Relaxed structures from a DFT study of the reaction CHCHC* → CCHC* + H* on Rh(111) precovered with 2.0 CN per nm²

They can include metastable forms and reference structures, such as a clean host or a free molecule. Learned potentials proposed many of the starting structures, and made any amorphous part.

A slab (C2N2Rh64), relaxed in rev-vdW-DF2 with the first 32 atoms held:
68
Lattice="10.7803 0 0 -5.3901 9.336 0 0 0 22.5" pbc="T T F"
Rh 0 1.556 6
Rh 2.695 1.556 6
Rh 5.39 1.556 6
Rh 8.085 1.556 6
Rh -1.347 3.89 6
Rh 1.347 3.89 6
Rh 4.043 3.89 6
Rh 6.738 3.89 6
Rh -2.695 6.224 6
Rh 0 6.224 6
Rh 2.695 6.224 6
Rh 5.39 6.224 6
Rh -4.043 8.558 6
Rh -1.348 8.558 6
Rh 1.348 8.558 6
Rh 4.043 8.558 6
Rh 1.347 0.778 8.2
Rh 4.043 0.778 8.2
Rh 6.738 0.778 8.2
Rh 9.433 0.778 8.2
Rh 0 3.112 8.2
Rh 2.695 3.112 8.2
Rh 5.39 3.112 8.2
Rh 8.085 3.112 8.2
Rh -1.347 5.446 8.2
Rh 1.347 5.446 8.2
Rh 4.043 5.446 8.2
Rh 6.738 5.446 8.2
Rh -2.695 7.78 8.2
Rh 0 7.78 8.2
Rh 2.695 7.78 8.2
Rh 5.39 7.78 8.2
Rh 2.702 0.005 10.384
Rh 5.386 0 10.37
Rh 10.768 0.004 10.356
Rh 4.041 2.338 10.37
Rh 6.726 2.331 10.361
Rh 9.423 2.336 10.356
Rh 1.338 2.353 10.385
Rh 0 4.687 10.397
Rh 2.688 4.671 10.358
Rh 5.38 4.664 10.365
Rh 8.075 4.671 10.364
Rh -1.346 7.003 10.352
Rh 1.34 7.005 10.371
Rh 4.012 6.995 10.387
Rh 6.721 6.997 10.357
Rh 2.681 9.332 10.374
Rh 2.676 1.535 12.525
Rh -0.021 1.554 12.524
Rh 5.384 1.574 12.538
Rh 8.086 1.563 12.523
Rh -1.382 3.869 12.527
Rh 6.738 3.882 12.529
Rh -2.753 6.208 12.524
Rh 5.397 6.239 12.52
Rh -4.08 8.563 12.521
Rh 4.043 8.57 12.528
Rh 1.294 3.874 12.585
Rh 4.092 3.857 12.604
Rh -0.093 6.195 12.574
Rh 2.708 6.238 12.584
Rh -1.441 8.562 12.579
Rh 1.408 8.607 12.594
C 2.913 4.514 13.983
C 0.202 7.96 13.955
N 1.938 4.997 14.544
N -0.764 7.402 14.464
